Relaxed surfaces of LaMo6Se8 (R-3)

Miller indices refer to the conventional cell with roughly a = 9.5 Å, c = 12.1 Å. A slab's termination, or an adsorbate's site, needn't be the most stable one. Unless it was free, the lattice is the bulk crystal's, which may come from another functional.

A (01-12) slab (3 La, 18 Mo and 24 Se atoms), relaxed in r2SCAN:
45
Lattice="6.8381 0 0 0 9.5771 0 0 0 30.4142" pbc="T T F"
Se 4.956 0.004 7.702
Se 1.593 1.211 7.885
Mo 2.817 8.713 8.742
Mo 3.682 1.463 9.311
Se 3.999 6.55 9.657
Se 0.614 7.766 9.699
Mo 4.965 8.919 10.181
Mo 1.419 0.648 10.384
La 0.016 4.927 10.544
Se 5.773 1.843 10.759
Se 2.363 3.03 10.91
Mo 2.683 8.041 11.322
Mo 3.608 0.892 11.926
Se 4.95 4.809 12.666
Se 4.879 8.372 12.741
Se 1.405 0.025 12.827
Se 1.493 6.067 12.82
Mo 2.758 3.929 13.567
Mo 3.705 6.332 14.258
Se 3.995 1.784 14.522
Se 0.566 3.017 14.6
Mo 4.921 4.133 15.096
La 6.575 0 15.207
Mo 1.391 5.444 15.319
Se 5.746 6.56 15.814
Se 2.317 7.793 15.892
Mo 2.607 3.245 16.156
Mo 3.555 5.648 16.848
Se 4.819 3.51 17.594
Se 4.907 9.552 17.587
Se 1.433 1.205 17.673
Se 1.362 4.768 17.749
Mo 2.704 8.686 18.488
Mo 3.629 1.536 19.092
Se 3.949 6.547 19.504
Se 0.539 7.734 19.656
La 6.296 4.65 19.87
Mo 4.893 8.929 20.03
Mo 1.348 0.658 20.233
Se 5.698 1.811 20.715
Se 2.313 3.028 20.757
Mo 2.63 8.114 21.103
Mo 3.495 0.865 21.672
Se 4.72 8.366 22.529
Se 1.357 9.573 22.712

A (10-11) slab (4 La, 24 Mo and 32 Se atoms), relaxed in r2SCAN:
60
Lattice="6.8381 0 0 0.263 13.6737 0 0 0 29.3113" pbc="T T F"
Se 3.147 11.599 8.406
Se 2.956 5.292 8.723
Se 1.98 2.08 9.024
La 0.974 13.284 9.277
Se 2.05 8.324 9.394
Mo 4.148 3.203 9.464
Mo 4.192 9.567 9.526
Se 6.39 10.811 9.493
Se 6.31 4.43 9.696
Se 5.139 0.921 10.21
Se 5.451 7.624 10.484
Mo 2.061 10.556 10.639
Mo 1.921 4.03 10.662
Mo 4.34 11.957 10.722
Mo 4.228 5.296 10.968
Mo 3.067 1.799 11.472
Mo 3.247 8.482 11.665
Mo 5.411 3.08 11.771
Mo 5.536 9.828 11.803
Se 2.164 12.927 11.944
Se 1.967 6.084 12.16
Se 1.033 2.624 12.802
Se 1.193 9.497 12.904
Se 5.578 12.102 12.919
Mo 3.225 4.003 13.05
Mo 3.39 10.849 12.964
Se 5.439 5.149 13.192
Se 4.384 1.765 13.751
Se 4.584 8.679 13.912
La 0.362 6.958 14.632
La 0.032 0.137 14.68
Se 2.912 12.09 15.4
Se 2.849 5.33 15.56
Se 1.793 1.945 16.119
Mo 4.008 3.092 16.262
Mo 4.105 9.919 16.348
Se 1.917 8.666 16.393
Se 6.302 11.272 16.408
Se 6.199 4.471 16.51
Se 5.265 1.011 17.151
Se 5.332 7.842 17.367
Mo 1.822 4.014 17.54
Mo 1.96 10.94 17.508
Mo 4.249 12.287 17.646
Mo 4.165 5.296 17.84
Mo 3.004 1.799 18.344
Mo 5.311 3.065 18.649
Mo 3.155 8.812 18.589
Mo 5.435 10.212 18.672
Se 2.045 13.144 18.828
Se 2.094 6.173 19.101
Se 0.923 2.665 19.615
Mo 3.084 3.892 19.848
Se 1.105 9.957 19.818
Mo 3.303 11.201 19.785
Se 5.446 12.444 19.917
La 6.522 7.485 20.034
Se 5.253 5.015 20.287
Se 4.276 1.803 20.589
Se 4.349 9.169 20.905
